Relaxed structures: I-42d CdGeAs2(100) on P6322 CaTa4O11(11-20)

2 cells of CdGeAs2(100) on 1 of CaTa4O11(11-20), with [001] along [1-100]; the film is strained by +3.0% and −4.6% in the plane and +1.2% along its normal. The learned potential PET-MAD placed the film on the substrate, for up to three pairs of terminations. DFT then relaxed up to 6 Å on each side of the interface, with the rest of the substrate held and the rest of the film rigid, and the same atoms of each slab alone.

The interface (64 As, 12 Ca, 32 Cd, 32 Ge, 132 O and 48 Ta atoms), relaxed in r2SCAN+rVV10:
320
Lattice="10.7429 0 0 0 12.2757 0 0 0 57.6" pbc="T T F"
O 1.983 4.769 6.953
O 8.697 7.563 7.015
O 2.785 1.218 7.595
O 7.842 10.995 7.655
O 8.667 4.186 7.928
O 1.931 8.107 7.946
O 5.326 0.01 8.122
Ta 8.698 6.116 8.08
Ta 1.929 6.174 8.074
Ca 1.54 2.941 8.272
O 10.681 6.133 8.381
Ca 9.132 9.335 8.4
O 7.667 1.763 8.54
O 2.982 10.507 8.564
Ta 7.121 0.006 8.715
O 10.337 1.727 8.663
O 0.325 10.58 8.699
Ta 3.526 12.258 8.709
O 6.87 6.218 8.815
O 3.664 6.14 8.94
Ta 10.719 0.029 9.376
Ta 8.74 3.124 9.573
Ta 1.848 9.158 9.591
O 1.789 0.527 9.794
O 1.652 5.329 9.834
O 8.907 11.811 9.795
O 8.924 6.783 9.899
O 10.189 4.198 10.221
O 0.397 8.047 10.201
O 4.022 0.112 10.617
O 7.52 4.226 10.565
Ta 10.678 6.1 10.639
O 3.058 8.116 10.63
O 6.646 12.14 10.602
Ta 7.062 6.22 10.711
Ta 3.285 6.057 10.843
O 5.243 6.164 11.098
O 8.643 1.877 11.159
O 1.964 10.438 11.164
O 3.452 4.225 11.312
O 7.225 8.051 11.273
O 10.72 0.056 11.362
Ta 2.003 0.028 11.784
Ta 8.716 12.262 11.788
O 2.342 1.89 11.941
O 8.379 10.402 11.919
O 1.395 6.212 12.028
Ta 5.355 12.267 12.083
O 9.559 6.038 12.181
O 5.101 1.914 12.33
O 5.634 10.356 12.345
Ca 7.159 3.143 12.827
O 7.147 5.731 12.79
O 3.589 6.582 12.848
Ca 3.574 9.15 12.831
Ta 7.166 9.179 12.839
O 7.152 0.492 12.883
Ta 3.578 3.072 12.853
O 3.57 11.773 12.885
O 5.079 4.222 13.464
O 5.664 8.054 13.464
O 1.33 0 13.639
O 9.413 0 13.639
Ta 5.371 6.138 13.741
O 2.318 4.222 13.871
O 8.425 8.054 13.871
Ta 1.932 6.138 13.986
Ta 8.811 6.138 13.986
O 5.371 0 14.436
O 8.717 4.222 14.378
O 0 6.138 14.406
O 2.026 8.054 14.378
O 3.346 1.916 14.464
O 7.397 10.359 14.464
Ta 3.439 0 14.856
Ta 7.303 0 14.856
O 7.69 1.916 14.971
O 3.053 10.359 14.971
Ta 0 0 15.102
O 4.041 6.138 15.204
O 6.702 6.138 15.204
O 10.45 1.916 15.379
O 0.293 10.359 15.379
O 1.79 0.428 15.972
Ca 1.79 3.069 15.972
Ta 8.952 3.069 15.972
O 1.79 5.71 15.972
O 8.952 6.566 15.972
Ta 1.79 9.207 15.972
Ca 8.952 9.207 15.972
O 8.952 11.848 15.972
O 10.45 4.222 16.565
O 0.293 8.054 16.565
O 4.041 0 16.74
O 6.702 0 16.74
Ta 0 6.138 16.842
O 7.69 4.222 16.972
O 3.053 8.054 16.972
Ta 3.439 6.138 17.087
Ta 7.303 6.138 17.087
O 0 0 17.537
O 3.346 4.222 17.479
O 5.371 6.138 17.508
O 7.397 8.054 17.479
O 8.717 1.916 17.565
O 2.026 10.359 17.565
Ta 1.932 0 17.957
Ta 8.811 0 17.957
O 2.318 1.916 18.073
O 8.425 10.359 18.073
Ta 5.371 0 18.203
O 1.33 6.138 18.305
O 9.413 6.138 18.305
O 5.079 1.916 18.48
O 5.664 10.359 18.48
O 7.162 0.428 19.073
Ta 3.581 3.069 19.073
Ca 7.162 3.069 19.073
O 7.162 5.71 19.073
O 3.581 6.566 19.073
Ca 3.581 9.207 19.073
Ta 7.162 9.207 19.073
O 3.581 11.848 19.073
O 5.079 4.222 19.666
O 5.664 8.054 19.666
O 1.33 0 19.841
O 9.413 0 19.841
Ta 5.371 6.138 19.943
O 2.318 4.222 20.073
O 8.425 8.054 20.073
Ta 1.932 6.138 20.189
Ta 8.811 6.138 20.189
O 2.046 8.061 20.527
O 5.379 0.006 20.641
O 8.701 4.233 20.585
O 10.734 6.145 20.578
O 3.365 1.915 20.666
O 7.426 10.347 20.663
Ta 3.476 12.264 21.029
Ta 7.408 12.272 21.023
O 7.706 1.924 21.173
O 3.069 10.362 21.162
Ta 0.003 12.261 21.346
O 4.025 6.112 21.393
O 6.699 6.178 21.436
O 10.46 1.937 21.548
O 0.285 10.335 21.494
O 1.831 0.446 22.1
Ca 1.731 3.085 22.119
Ta 1.761 9.182 22.107
Ca 8.965 9.212 22.124
Ta 8.987 3.066 22.158
O 1.768 5.77 22.189
O 8.91 6.667 22.159
O 8.951 11.857 22.26
O 0.266 8.089 22.724
O 10.435 4.266 22.758
O 6.598 12.191 22.767
Ta 10.67 6.183 23.116
O 3.056 8.036 23.145
O 3.892 12.174 23.147
O 7.681 4.271 23.171
Ta 3.433 6.148 23.249
Ta 7.379 6.132 23.374
O 0.116 12.195 23.611
O 3.189 4.223 23.675
O 5.37 6.133 23.687
O 2.02 10.281 23.7
O 8.806 1.996 23.769
O 5.281 2.199 23.805
O 7.38 8.199 23.88
Ta 2.002 12.201 24.062
Ta 5.582 0.2 24.271
O 2.244 1.846 24.283
O 9.239 6.247 24.413
Ta 8.988 0.15 24.464
O 1.139 6.247 24.59
O 5.539 10.537 24.785
O 8.376 10.544 24.805
Ta 3.843 2.848 24.884
Ca 7.132 3.113 25.138
O 7.18 0.656 25.219
Ca 3.486 9.233 25.194
O 3.499 6.546 25.288
Ta 6.956 9.342 25.308
O 7.099 5.671 25.424
O 4.931 4.151 25.707
O 4.601 1.122 25.785
O 2.662 11.671 25.799
O 9.919 0.552 25.911
O 5.568 8.074 25.88
Ta 5.314 6.115 25.956
Ge 1.849 6.216 26.318
Cd 9.036 6.377 26.653
Ge 3.6 0.327 27.114
Cd 10.496 2.107 27.373
As 2.435 2.413 27.42
As 0.196 10.581 27.582
As 1.807 8.673 27.655
As 7.858 8.472 27.816
As 10.552 4.795 27.968
As 5.327 11.165 27.973
As 7.822 2.264 28.068
As 4.729 5.722 28.297
Ge 6.581 0.511 29.345
Ge 9.355 9.842 29.282
Cd 0.791 0.283 29.449
Cd 3.758 3.468 29.448
Ge 6.435 6.96 29.365
Cd 3.634 9.645 29.358
Ge 8.961 3.837 29.527
Cd 1.053 6.786 29.466
As 7.948 11.282 30.678
As 7.668 5.41 30.791
As 5.24 1.876 30.896
As 10.441 2.374 30.882
As 5.097 8.213 30.965
As 10.442 8.466 30.968
As 2.466 5.187 31.06
As 2.453 11.344 31.08
Ge 3.787 0.623 32.411
Cd 9.163 0.606 32.426
Ge 1.101 3.687 32.412
Cd 6.475 3.702 32.424
Cd 9.163 6.744 32.426
Ge 3.787 6.761 32.411
Ge 1.101 9.825 32.412
Cd 6.475 9.84 32.424
As 2.446 2.155 33.742
As 2.446 8.292 33.742
As 10.522 5.043 33.931
As 5.113 5.405 33.929
As 10.522 11.181 33.931
As 5.113 11.542 33.929
As 7.816 2.154 34.097
As 7.816 8.292 34.097
Cd 1.104 0.633 35.438
Ge 6.473 0.618 35.427
Cd 3.791 3.675 35.44
Ge 9.158 3.692 35.425
Cd 1.104 6.771 35.438
Ge 6.473 6.756 35.427
Cd 3.791 9.813 35.44
Ge 9.158 9.83 35.425
As 7.817 5.224 36.756
As 7.817 11.361 36.756
As 5.151 1.974 36.945
As 10.484 2.336 36.944
As 5.151 8.112 36.945
As 10.484 8.473 36.944
As 2.445 5.223 37.111
As 2.445 11.361 37.111
Ge 3.787 0.623 38.44
Ge 1.101 3.687 38.441
Ge 3.787 6.761 38.44
Ge 1.101 9.825 38.441
Cd 9.163 0.606 38.455
Cd 6.475 3.702 38.453
Cd 9.163 6.744 38.455
Cd 6.475 9.84 38.453
As 2.446 2.155 39.771
As 2.446 8.292 39.771
As 10.522 5.043 39.96
As 5.113 5.405 39.958
As 10.522 11.181 39.96
As 5.113 11.542 39.958
As 7.816 2.154 40.126
As 7.816 8.292 40.126
Cd 1.104 0.633 41.467
Ge 6.473 0.618 41.456
Cd 3.791 3.675 41.469
Ge 9.158 3.692 41.454
Cd 1.104 6.771 41.467
Ge 6.473 6.756 41.456
Cd 3.791 9.813 41.469
Ge 9.158 9.83 41.454
As 7.817 5.224 42.785
As 7.817 11.361 42.785
As 5.151 1.974 42.974
As 10.484 2.336 42.973
As 5.151 8.112 42.974
As 10.484 8.473 42.973
As 2.445 5.223 43.14
As 2.445 11.361 43.14
Ge 3.787 0.623 44.469
Cd 9.163 0.606 44.483
Ge 1.101 3.687 44.47
Cd 6.475 3.702 44.482
Cd 9.163 6.744 44.483
Ge 3.787 6.761 44.469
Ge 1.101 9.825 44.47
Cd 6.475 9.84 44.482
As 2.441 2.135 45.826
As 2.441 8.272 45.826
As 10.524 5.089 45.898
As 10.524 11.227 45.898
As 5.141 5.412 46.042
As 5.141 11.55 46.042
As 7.834 2.166 46.133
As 7.834 8.304 46.133
Ge 9.202 3.746 47.379
Ge 9.202 9.884 47.379
Cd 1.203 0.489 47.539
Cd 3.938 3.51 47.519
Cd 1.203 6.627 47.539
Cd 3.938 9.648 47.519
Ge 6.496 0.695 47.563
Ge 6.496 6.832 47.563
As 0.12 2.734 48.887
As 8.179 5.458 48.862
As 0.12 8.872 48.887
As 8.179 11.595 48.862
As 1.824 4.552 49.116
As 1.824 10.69 49.116
As 4.953 1.665 49.176
As 4.953 7.803 49.176
Cd 6.522 3.61 49.4
Cd 6.522 9.748 49.4
Ge 10.725 4.458 50.652
Ge 10.725 10.596 50.652

The strained slab of I-42d CdGeAs2(100) alone (64 As, 32 Cd and 32 Ge atoms), relaxed in r2SCAN+rVV10:
128
Lattice="10.7429 0 0 0 12.2757 0 0 0 38.4" pbc="T T F"
Ge 4.971 7.685 7.044
Ge 4.987 1.55 7.053
Cd 9.123 0.578 8.235
Cd 9.124 6.717 8.235
As 3.054 1.516 8.492
As 10.688 4.77 8.471
As 3.05 7.651 8.495
As 10.689 10.909 8.473
As 4.763 5.873 8.748
As 4.763 12.009 8.746
As 7.49 2.434 8.802
As 7.491 8.575 8.8
Cd 0.952 0.486 10.148
Cd 3.697 3.576 10.104
Ge 9.149 3.821 10.105
Cd 0.949 6.621 10.149
Cd 3.697 9.715 10.103
Ge 9.149 9.958 10.105
Ge 6.44 0.736 10.268
Ge 6.441 6.876 10.267
As 7.805 5.296 11.516
As 7.806 11.433 11.516
As 10.495 2.39 11.614
As 10.496 8.528 11.614
As 5.138 2.072 11.761
As 2.468 5.243 11.817
As 5.138 8.211 11.759
As 2.468 11.381 11.817
Ge 3.801 0.671 13.172
Cd 9.177 0.654 13.187
Ge 1.115 3.735 13.173
Cd 6.489 3.75 13.185
Ge 3.801 6.809 13.172
Cd 9.177 6.792 13.187
Ge 1.115 9.873 13.173
Cd 6.489 9.888 13.185
As 2.46 2.203 14.503
As 2.46 8.341 14.503
As 10.536 5.091 14.692
As 5.127 5.453 14.69
As 10.536 11.229 14.692
As 5.127 11.59 14.69
As 7.83 2.202 14.858
As 7.83 8.34 14.858
Cd 1.118 0.681 16.199
Ge 6.487 0.666 16.188
Cd 3.805 3.723 16.201
Ge 9.172 3.74 16.186
Cd 1.118 6.819 16.199
Ge 6.487 6.804 16.188
Cd 3.805 9.861 16.201
Ge 9.172 9.878 16.186
As 7.831 5.272 17.517
As 7.831 11.409 17.517
As 5.165 2.022 17.706
As 10.498 2.384 17.705
As 5.165 8.16 17.706
As 10.498 8.521 17.705
As 2.459 5.271 17.872
As 2.459 11.409 17.872
Ge 3.801 0.671 19.201
Cd 9.177 0.654 19.215
Ge 1.115 3.735 19.202
Cd 6.489 3.75 19.214
Ge 3.801 6.809 19.201
Cd 9.177 6.792 19.215
Ge 1.115 9.873 19.202
Cd 6.489 9.888 19.214
As 2.46 2.203 20.532
As 2.46 8.341 20.532
As 10.536 5.091 20.721
As 5.127 5.453 20.719
As 10.536 11.229 20.721
As 5.127 11.59 20.719
As 7.83 2.202 20.887
As 7.83 8.34 20.887
Cd 1.118 0.681 22.228
Ge 6.487 0.666 22.216
Cd 3.805 3.723 22.23
Ge 9.172 3.74 22.215
Cd 1.118 6.819 22.228
Ge 6.487 6.804 22.216
Cd 3.805 9.861 22.23
Ge 9.172 9.878 22.215
As 7.831 5.272 23.546
As 7.831 11.409 23.546
As 5.165 2.022 23.735
As 10.498 2.384 23.734
As 5.165 8.16 23.735
As 10.498 8.521 23.734
As 2.459 5.271 23.901
As 2.459 11.409 23.901
Ge 3.801 0.671 25.23
Cd 9.177 0.654 25.244
Ge 1.115 3.735 25.231
Cd 6.489 3.75 25.243
Ge 3.801 6.809 25.23
Cd 9.177 6.792 25.244
Ge 1.115 9.873 25.231
Cd 6.489 9.888 25.243
As 2.455 2.183 26.587
As 2.455 8.32 26.587
As 10.538 5.137 26.659
As 10.538 11.275 26.659
As 5.155 5.46 26.803
As 5.155 11.598 26.803
As 7.848 2.214 26.893
As 7.848 8.352 26.893
Ge 9.216 3.794 28.14
Ge 9.216 9.932 28.14
Cd 1.217 0.537 28.3
Ge 6.51 0.743 28.324
Cd 3.952 3.558 28.28
Cd 1.217 6.675 28.3
Ge 6.51 6.88 28.324
Cd 3.952 9.696 28.28
As 0.134 2.782 29.648
As 8.193 5.506 29.623
As 0.134 8.92 29.648
As 8.193 11.643 29.623
As 4.967 1.713 29.937
As 1.838 4.6 29.877
As 4.967 7.851 29.937
As 1.838 10.738 29.877
Cd 6.535 3.658 30.161
Cd 6.535 9.796 30.161
Ge 10.739 4.506 31.413
Ge 10.739 10.644 31.413

The interface (64 As, 12 Ca, 32 Cd, 32 Ge, 132 O and 48 Ta atoms), relaxed in r2SCAN+rVV10:
320
Lattice="10.7429 0 0 0 12.2757 0 0 0 57.6" pbc="T T F"
O 4.411 1.654 7.109
O 6.337 10.621 7.114
O 9.409 5.312 7.232
O 1.32 6.941 7.226
Ta 5.375 -0.001 7.662
O 6.992 0.91 8.03
O 3.749 11.377 8.042
O 6.97 5.642 8.246
Ta 3.685 3.005 8.333
Ca 7.361 3.242 8.275
O 3.769 6.638 8.255
O 8.464 8.045 8.347
Ca 3.389 9.039 8.286
Ta 7.066 9.264 8.332
O 2.285 4.222 8.357
O 5.163 4.028 8.641
O 5.585 8.247 8.647
Ta 8.939 5.995 8.755
Ta 1.804 6.277 8.752
O 9.233 0.004 8.957
O 1.512 12.274 8.959
Ta 5.373 6.138 9.205
O 0.001 6.135 9.546
O 1.95 8.054 9.645
O 5.378 12.271 9.602
O 8.783 4.226 9.653
O 3.383 1.999 9.819
O 7.375 10.27 9.814
Ta -0.001 -0.001 10.129
Ta 7.479 0.179 10.053
Ta 3.265 12.1 10.053
O 7.626 2.018 10.269
O 3.116 10.26 10.272
O 10.436 1.911 10.579
O 4.226 5.542 10.589
O 6.528 6.726 10.587
O 0.307 10.365 10.577
O 1.796 5.721 11.12
O 8.953 6.561 11.123
O 1.792 0.446 11.219
O 8.951 11.832 11.219
Ta 9.021 3.133 11.268
Ta 1.722 9.14 11.266
Ca 1.727 3.035 11.364
Ca 9.018 9.238 11.369
O 6.713 0.038 11.911
O 10.499 4.184 11.904
O 0.245 8.094 11.907
O 4.034 12.24 11.911
Ta 0.004 6.138 11.985
O 7.66 4.26 12.149
O 3.085 8.014 12.143
Ta 3.416 6.071 12.296
Ta 7.337 6.202 12.297
O 3.262 4.186 12.746
O 5.371 6.138 12.729
O 7.478 8.091 12.745
O 0 0 12.759
O 8.717 1.916 12.787
O 2.026 10.359 12.787
Ta 1.932 0 13.179
Ta 8.811 0 13.179
O 2.318 1.916 13.294
O 8.425 10.359 13.294
Ta 5.371 0 13.424
O 1.33 6.138 13.527
O 9.413 6.138 13.527
O 5.079 1.916 13.701
O 5.664 10.359 13.701
O 7.162 0.428 14.294
Ta 3.581 3.069 14.294
Ca 7.162 3.069 14.294
O 7.162 5.71 14.294
O 3.581 6.566 14.294
Ca 3.581 9.207 14.294
Ta 7.162 9.207 14.294
O 3.581 11.848 14.294
O 5.079 4.222 14.888
O 5.664 8.054 14.888
O 1.33 0 15.062
O 9.413 0 15.062
Ta 5.371 6.138 15.165
O 2.318 4.222 15.295
O 8.425 8.054 15.295
Ta 1.932 6.138 15.41
Ta 8.811 6.138 15.41
O 8.717 4.222 15.802
O 0 6.138 15.83
O 2.026 8.054 15.802
O 5.371 0 15.86
O 3.346 1.916 15.888
O 7.397 10.359 15.888
Ta 3.439 0 16.28
Ta 7.303 0 16.28
O 7.69 1.916 16.395
O 3.053 10.359 16.395
Ta 0 0 16.525
O 4.041 6.138 16.628
O 6.702 6.138 16.628
O 10.45 1.916 16.802
O 0.293 10.359 16.802
O 1.79 0.428 17.396
Ca 1.79 3.069 17.396
Ta 8.952 3.069 17.396
O 1.79 5.71 17.396
O 8.952 6.566 17.396
Ta 1.79 9.207 17.396
Ca 8.952 9.207 17.396
O 8.952 11.848 17.396
O 10.45 4.222 17.989
O 0.293 8.054 17.989
O 4.041 0 18.163
O 6.702 0 18.163
Ta 0 6.138 18.266
O 7.69 4.222 18.396
O 3.053 8.054 18.396
Ta 3.439 6.138 18.511
Ta 7.303 6.138 18.511
O 3.346 4.222 18.903
O 5.371 6.138 18.931
O 7.397 8.054 18.903
O 0 0 18.961
O 8.717 1.916 18.989
O 2.026 10.359 18.989
Ta 1.932 0 19.381
Ta 8.811 0 19.381
O 2.318 1.916 19.496
O 8.425 10.359 19.496
Ta 5.371 0 19.627
O 1.33 6.138 19.729
O 9.413 6.138 19.729
O 5.079 1.916 19.904
O 5.664 10.359 19.904
Ta 3.59 3.046 20.512
Ca 7.162 3.009 20.507
O 7.165 5.759 20.48
O 3.563 6.576 20.484
Ta 7.172 9.249 20.54
Ca 3.581 9.257 20.523
O 7.104 0.365 20.584
O 3.633 11.872 20.553
O 9.531 0.025 21.14
O 5.086 4.224 21.052
O 5.643 8.067 21.066
Ta 5.372 6.151 21.21
O 1.387 12.185 21.278
O 2.309 4.247 21.528
Ta 1.88 6.133 21.599
Ta 8.853 6.147 21.618
O 8.397 8.047 21.581
O 10.736 6.147 21.916
O 8.61 4.272 21.981
O 3.36 1.932 22.076
O 2.048 8.017 22.073
O 7.283 10.387 22.114
O 5.245 0.015 22.489
O 7.541 1.924 22.642
Ta 3.311 12.268 22.594
Ta 7.11 0.021 22.718
Ta 10.672 0.053 22.675
O 3.047 10.34 22.687
O 10.326 1.98 22.828
O 4.016 6.05 22.756
O 6.649 6.168 22.769
O 0.357 10.331 23.058
O 8.931 11.777 23.446
O 1.661 0.691 23.477
Ca 1.659 3.079 23.486
Ta 8.861 3.102 23.623
O 1.667 5.75 23.72
Ta 1.77 9.162 23.663
Ca 8.962 9.223 23.711
O 9.043 6.455 23.762
O 10.428 4.225 24.195
O 0.318 7.971 24.366
O 3.561 0.03 24.599
Ta 3.566 6.074 24.554
Ta 7.113 6.248 24.57
O 7.773 4.383 24.75
Ta 0.002 6.064 24.651
O 2.975 7.844 24.677
O 6.963 12.242 24.661
O 10.7 0.04 24.902
O 7.312 8.042 24.909
O 8.773 1.931 25.036
O 3.231 4.235 25.107
O 5.326 6.083 25.191
O 2.064 10.252 25.296
Ta 1.843 0.196 25.439
Ta 8.74 12.193 25.458
O 1.79 2.034 25.809
O 8.912 10.409 25.775
Ge 2.601 3.488 26.674
Cd 7.606 3.194 26.969
Cd 7.44 9.146 26.959
Ge 2.573 9.891 27.065
As 0.845 5.169 27.161
As 9.356 7.462 27.52
As 4.307 2.059 27.639
As 4.036 8.098 27.582
As 9.125 1.237 27.796
As 6.062 11.155 27.948
As 1.134 11.548 27.851
As 6.282 5.181 27.989
Cd 10.435 3.375 29.042
Cd 2.339 6.487 29.057
Cd 10.354 9.436 29.092
Ge 7.943 6.435 29.218
Ge 7.64 0.184 29.34
Cd 2.869 0.605 29.378
Ge 5.2 3.474 29.357
Ge 5.135 9.421 29.363
As 6.559 7.908 30.609
As 6.455 1.846 30.655
As 3.678 4.786 30.714
As 9.182 5.022 30.74
As 3.798 10.808 30.8
As 9.124 11.151 30.754
As 1.084 1.877 30.867
As 1.056 7.991 30.869
Ge 10.48 0.292 32.245
Ge 2.423 3.365 32.244
Ge 10.48 6.43 32.245
Ge 2.423 9.503 32.244
Cd 5.111 0.307 32.257
Cd 7.799 3.349 32.259
Cd 5.111 6.445 32.257
Cd 7.799 9.487 32.259
As 1.081 4.897 33.575
As 1.081 11.035 33.575
As 9.158 1.648 33.764
As 3.749 2.01 33.763
As 9.158 7.785 33.764
As 3.749 8.147 33.763
As 6.452 4.897 33.93
As 6.452 11.035 33.93
Cd 2.427 0.28 35.273
Ge 7.794 0.297 35.259
Ge 5.109 3.361 35.26
Cd 10.482 3.376 35.272
Cd 2.427 6.418 35.273
Ge 7.794 6.434 35.259
Ge 5.109 9.499 35.26
Cd 10.482 9.514 35.272
As 6.453 1.829 36.59
As 6.453 7.966 36.59
As 3.786 4.717 36.779
As 9.12 5.078 36.777
As 3.786 10.854 36.779
As 9.12 11.216 36.777
As 1.081 1.828 36.945
As 1.081 7.966 36.945
Cd 5.111 0.307 38.286
Ge 10.48 0.292 38.274
Cd 7.799 3.349 38.288
Ge 2.423 3.365 38.273
Cd 5.111 6.445 38.286
Ge 10.48 6.43 38.274
Ge 2.423 9.503 38.273
Cd 7.799 9.487 38.288
As 1.081 4.897 39.604
As 1.081 11.035 39.604
As 9.158 1.648 39.793
As 3.749 2.01 39.792
As 9.158 7.785 39.793
As 3.749 8.147 39.792
As 6.452 4.897 39.959
As 6.452 11.035 39.959
Cd 2.427 0.28 41.302
Ge 7.794 0.297 41.288
Ge 5.109 3.361 41.289
Cd 10.482 3.376 41.3
Cd 2.427 6.418 41.302
Ge 7.794 6.434 41.288
Ge 5.109 9.499 41.289
Cd 10.482 9.514 41.3
As 6.453 1.829 42.618
As 6.453 7.966 42.618
As 3.786 4.717 42.808
As 9.12 5.078 42.806
As 3.786 10.854 42.808
As 9.12 11.216 42.806
As 1.081 1.828 42.974
As 1.081 7.966 42.974
Cd 5.111 0.307 44.315
Ge 10.48 0.292 44.303
Cd 7.799 3.349 44.317
Ge 2.423 3.365 44.302
Cd 5.111 6.445 44.315
Ge 10.48 6.43 44.303
Ge 2.423 9.503 44.302
Cd 7.799 9.487 44.317
As 9.16 1.694 45.732
As 1.077 4.877 45.659
As 9.16 7.832 45.732
As 1.077 11.015 45.659
As 3.777 2.017 45.875
As 3.777 8.155 45.875
As 6.47 4.909 45.966
As 6.47 11.047 45.966
Ge 7.838 0.351 47.212
Ge 7.838 6.489 47.212
Cd 2.574 0.115 47.353
Cd 10.582 3.232 47.373
Ge 5.132 3.437 47.396
Cd 2.574 6.253 47.353
Cd 10.582 9.369 47.373
Ge 5.132 9.575 47.396
As 6.814 2.062 48.696
As 9.498 5.477 48.72
As 6.814 8.2 48.696
As 9.498 11.615 48.72
As 0.46 1.157 48.95
As 0.46 7.295 48.95
As 3.588 4.408 49.01
As 3.588 10.545 49.01
Cd 5.157 0.215 49.233
Cd 5.157 6.353 49.233
Ge 9.36 1.063 50.485
Ge 9.36 7.201 50.485
